Relaxed surfaces of InPb3Se3Br (Pm-3m)

Miller indices refer to the conventional cell with roughly a = 6.2 Å. A slab's termination, or an adsorbate's site, needn't be the most stable one. Unless it was free, the lattice is the bulk crystal's, which may come from another functional.

A (211) slab (5 Br, 5 In, 15 Pb and 15 Se atoms), relaxed in r2SCAN+rVV10 with the first 16 atoms held:
40
Lattice="8.7106 0 0 0 10.6683 0 0 0 28.25" pbc="T T F"
Pb 0 0 12.239
In 4.355 0 12.239
Se 0 5.334 12.239
Br 4.355 5.334 12.239
Pb 2.178 3.556 13.496
Pb 6.533 3.556 13.496
Se 2.178 8.89 13.496
Se 6.533 8.89 13.496
Br 0 1.778 14.754
Se 4.355 1.778 14.754
In 0 7.112 14.754
Pb 4.355 7.112 14.754
Pb 2.178 0 16.011
Pb 6.533 0 16.011
Se 2.178 5.334 16.011
Se 6.533 5.334 16.011
Pb 0 6.745 7.447
In 4.355 7.28 7.485
Se 2.183 5.458 8.541
Se 6.528 5.458 8.541
Br 0 9.021 9.494
Pb 4.355 3.203 9.815
In 0 3.556 9.858
Se 4.355 8.936 9.94
Pb 2.181 7.285 10.888
Pb 6.53 7.285 10.888
Se 2.315 1.74 11.18
Se 6.396 1.74 11.18
In 4.355 3.502 17.091
Se 0 8.87 17.261
Br 4.355 8.971 17.387
Pb 0 3.498 17.546
Se 2.334 1.911 18.279
Se 6.377 1.911 18.279
Pb 2.065 6.981 18.323
Pb 6.646 6.981 18.323
Se 4.355 5.156 19.464
Br 0 5.455 19.885
Pb 2.799 3.101 20.747
Pb 5.912 3.101 20.747

A (211) slab (5 Br, 5 In, 15 Pb and 15 Se atoms), relaxed in r2SCAN+rVV10 with the first 12 atoms held:
40
Lattice="8.7106 0 0 0 10.6683 0 0 0 26.9927" pbc="T T F"
Pb 0 0 12.239
In 4.355 0 12.239
Se 0 5.334 12.239
Br 4.355 5.334 12.239
Pb 2.178 3.556 13.496
Pb 6.533 3.556 13.496
Se 2.178 8.89 13.496
Se 6.533 8.89 13.496
Br 0 1.778 14.754
Se 4.355 1.778 14.754
In 0 7.112 14.754
Pb 4.355 7.112 14.754
Pb 0 6.506 7.302
In 4.355 6.941 7.433
Se 0 2.092 7.655
Pb 2.331 0.626 8.443
Pb 6.379 0.626 8.443
Se 2.061 5.283 8.612
Se 6.649 5.283 8.612
Pb 4.355 3.214 9.447
Br 0 8.875 9.486
Se 4.355 8.817 9.64
In 0 3.645 9.883
Se 2.12 1.867 10.984
Se 6.591 1.867 10.984
Pb 2.205 7.294 10.964
Pb 6.505 7.294 10.964
Se 2.094 5.404 15.842
Se 6.616 5.404 15.842
Pb 2.346 0.203 16.246
Pb 6.365 0.203 16.246
Se 0 8.521 17.225
Br 4.355 8.816 17.473
Pb 0 3.335 17.57
In 4.355 3.752 18.107
Pb 2.051 6.796 18.268
Pb 6.66 6.796 18.268
Se 2.291 1.874 18.437
Se 6.42 1.874 18.437
Br 0 5.248 19.87

A (310) slab (6 Br, 6 In, 18 Pb and 18 Se atoms), relaxed in r2SCAN+rVV10 with the first 16 atoms held:
48
Lattice="6.1593 0 0 0 19.4775 0 0 0 25.1326" pbc="T T F"
Se 0 8.765 11.106
Pb 3.08 8.765 11.106
Se 0 18.504 11.106
Pb 3.08 18.504 11.106
Pb 0 5.843 12.079
Br 3.08 5.843 12.079
In 0 15.582 12.079
Se 3.08 15.582 12.079
Se 0 2.922 13.053
Pb 3.08 2.922 13.053
Se 0 12.66 13.053
Pb 3.08 12.66 13.053
Pb 0 0 14.027
Br 3.08 0 14.027
In 0 9.739 14.027
Se 3.08 9.739 14.027
Pb 3.08 10.244 7.138
Pb 3.08 1.718 7.319
Se 0 10.539 7.302
Se 0 1.195 7.688
Br 3.08 17.619 8.135
In 0 7.765 8.341
Pb 0 17.94 8.293
Se 3.08 7.817 8.356
Pb 3.08 4.556 8.843
Se 0 14.654 9.315
Pb 3.08 14.81 9.353
Se 0 4.669 9.451
Pb 0 11.733 9.816
Br 3.08 11.686 9.948
Se 3.08 1.83 10.156
In 0 2.072 10.249
Se 0 16.458 14.956
Pb 3.08 6.56 15.128
Se 0 6.925 15.136
Pb 3.08 16.506 15.219
Se 3.08 3.789 15.743
Pb 0 13.603 15.698
In 0 3.728 16.133
Br 3.08 13.617 16.361
Pb 3.08 10.532 16.716
Se 0 0.745 16.777
Se 0 10.616 16.973
Pb 3.08 0.849 17.202
Pb 0 7.934 17.713
Se 3.08 17.645 17.737
In 0 17.415 17.865
Br 3.08 7.67 18.033

A (111) slab (3 Br, 3 In, 9 Pb and 9 Se atoms), relaxed in r2SCAN+rVV10 with the first 12 atoms held:
24
Lattice="8.7106 0 0 4.3553 7.5436 0 0 0 25.0883" pbc="T T F"
Pb 2.178 1.257 10.766
Pb 6.533 1.257 10.766
Pb 4.355 5.029 10.766
In 8.711 5.029 10.766
Br 0 0 12.544
Se 4.355 0 12.544
Se 2.178 3.772 12.544
Se 6.533 3.772 12.544
In 4.355 2.515 14.322
Pb 8.711 2.515 14.322
Pb 6.533 6.286 14.322
Pb 10.888 6.286 14.322
In 0 0 7.754
Br 4.355 2.515 9.094
Se 8.711 2.588 9.337
Se 6.596 6.25 9.337
Se 10.825 6.25 9.337
Br 8.711 5.029 16.034
Se 2.192 1.266 16.248
Se 6.519 1.266 16.248
Se 4.355 5.012 16.248
Pb 4.355 0.581 17.871
Pb 2.681 3.481 17.871
Pb 6.03 3.481 17.871

A (100) slab (3 Br, 3 In, 9 Pb and 9 Se atoms), relaxed in r2SCAN+rVV10 with the first 8 atoms held:
24
Lattice="6.1593 0 0 0 6.1593 0 0 0 29.8184" pbc="T T F"
In 0 0 13.369
Se 3.08 0 13.369
Se 0 3.08 13.369
Pb 3.08 3.08 13.369
Se 0 0 16.449
Pb 3.08 0 16.449
Pb 0 3.08 16.449
Br 3.08 3.08 16.449
Pb 3.08 3.08 6.983
In 0 0 7.347
Se 3.08 0 7.308
Se 0 3.08 7.308
Br 3.08 3.08 10.087
Pb 3.08 0 10.16
Pb 0 3.08 10.16
Se 0 0 10.326
In 0 0 19.529
Se 3.08 0 19.594
Se 0 3.08 19.594
Pb 3.08 3.08 19.705
Pb 3.08 0 22.428
Pb 0 3.08 22.428
Se 0 0 22.464
Br 3.08 3.08 23.131

A (221) slab (5 Br, 5 In, 15 Pb and 15 Se atoms), relaxed in r2SCAN+rVV10 with the first 12 atoms held:
40
Lattice="8.7106 0 0 4.3553 13.0659 0 0 0 24.6856" pbc="T T F"
In 4.355 4.355 11.316
Pb 8.711 4.355 11.316
Se 6.533 10.888 11.316
Se 10.888 10.888 11.316
Pb 2.178 0.726 12.343
Pb 6.533 0.726 12.343
Se 4.355 7.259 12.343
Br 8.711 7.259 12.343
Se 2.178 3.629 13.369
Se 6.533 3.629 13.369
In 4.355 10.162 13.369
Pb 8.711 10.162 13.369
Se 7.771 12.409 7.791
Br 4.581 8.913 8.035
Pb 2.723 2.308 8.147
Pb 5.819 2.388 8.159
Se 8.763 8.547 8.494
Pb 5.283 11.757 8.859
Se 6.294 4.868 9.483
Se 2.33 4.944 9.59
In 8.781 10.865 9.642
Pb 6.445 7.746 10.038
Pb 11.148 7.821 10.004
Br 8.658 1.408 10.359
Se 4.372 1.718 10.559
Se 0.043 0.087 14.429
Br 8.659 13.036 14.391
Pb 2.301 6.353 14.507
Pb 6.53 6.352 14.507
Se 10.781 9.403 15.362
Pb 4.801 2.916 15.603
Se 6.432 9.541 15.58
In 9.457 2.979 16.289
Se 8.728 5.844 16.278
Pb 11.267 12.533 16.509
Br 4.453 5.734 16.619
Pb 5.94 12.191 16.567
Pb 4.158 9.44 17.243
Se 6.892 2.19 17.279
In 8.769 8.429 17.458

A (210) slab (4 Br, 4 In, 12 Pb and 12 Se atoms), relaxed in r2SCAN+rVV10 with the first 12 atoms held:
32
Lattice="6.1593 0 0 0 13.7727 0 0 0 25.4382" pbc="T T F"
In 0 2.755 11.342
Se 3.08 2.755 11.342
Se 0 9.641 11.342
Pb 3.08 9.641 11.342
Se 0 0 12.719
Pb 3.08 0 12.719
Pb 0 6.886 12.719
Br 3.08 6.886 12.719
Se 0 4.132 14.096
Pb 3.08 4.132 14.096
In 0 11.018 14.096
Se 3.08 11.018 14.096
Pb 3.08 10.685 7.263
Se 0 11.011 7.357
Pb 3.08 2.117 8.572
In 0 8.369 8.747
Se 3.08 8.383 8.707
Se 0 1.581 8.898
Pb 3.08 5.174 9.648
Pb 0 12.571 9.671
Br 3.08 12.427 9.883
Se 0 5.324 10.303
Pb 0 1.36 15.211
Br 3.08 1.362 15.645
Pb 3.08 8.002 15.661
Se 0 8.249 15.759
Se 3.08 5.423 16.606
Pb 3.08 12.168 16.641
In 0 5.376 16.942
Se 0 12.325 16.906
Pb 0 9.793 18.066
Br 3.08 9.576 18.369

A (110) slab (3 Br, 3 In, 9 Pb and 9 Se atoms), relaxed in r2SCAN+rVV10 with the first 8 atoms held:
24
Lattice="6.1593 0 0 0 8.7106 0 0 0 25.3083" pbc="T T F"
Se 0 2.178 11.565
Pb 3.08 2.178 11.565
Se 0 6.533 11.565
Pb 3.08 6.533 11.565
In 0 0 13.743
Se 3.08 0 13.743
Pb 0 4.355 13.743
Br 3.08 4.355 13.743
Pb 3.08 2.772 7.047
Pb 3.08 5.938 7.047
Se 0 2.432 7.56
Se 0 6.279 7.56
Pb 0 0 9.14
Br 3.08 0 9.441
In 0 4.355 9.472
Se 3.08 4.355 9.477
Se 0 2.123 16.087
Pb 3.08 2.207 16.133
Pb 3.08 6.503 16.133
Se 0 6.588 16.087
Pb 0 0 17.908
Se 3.08 4.355 17.91
Br 3.08 0 18.319
In 0 4.355 18.288
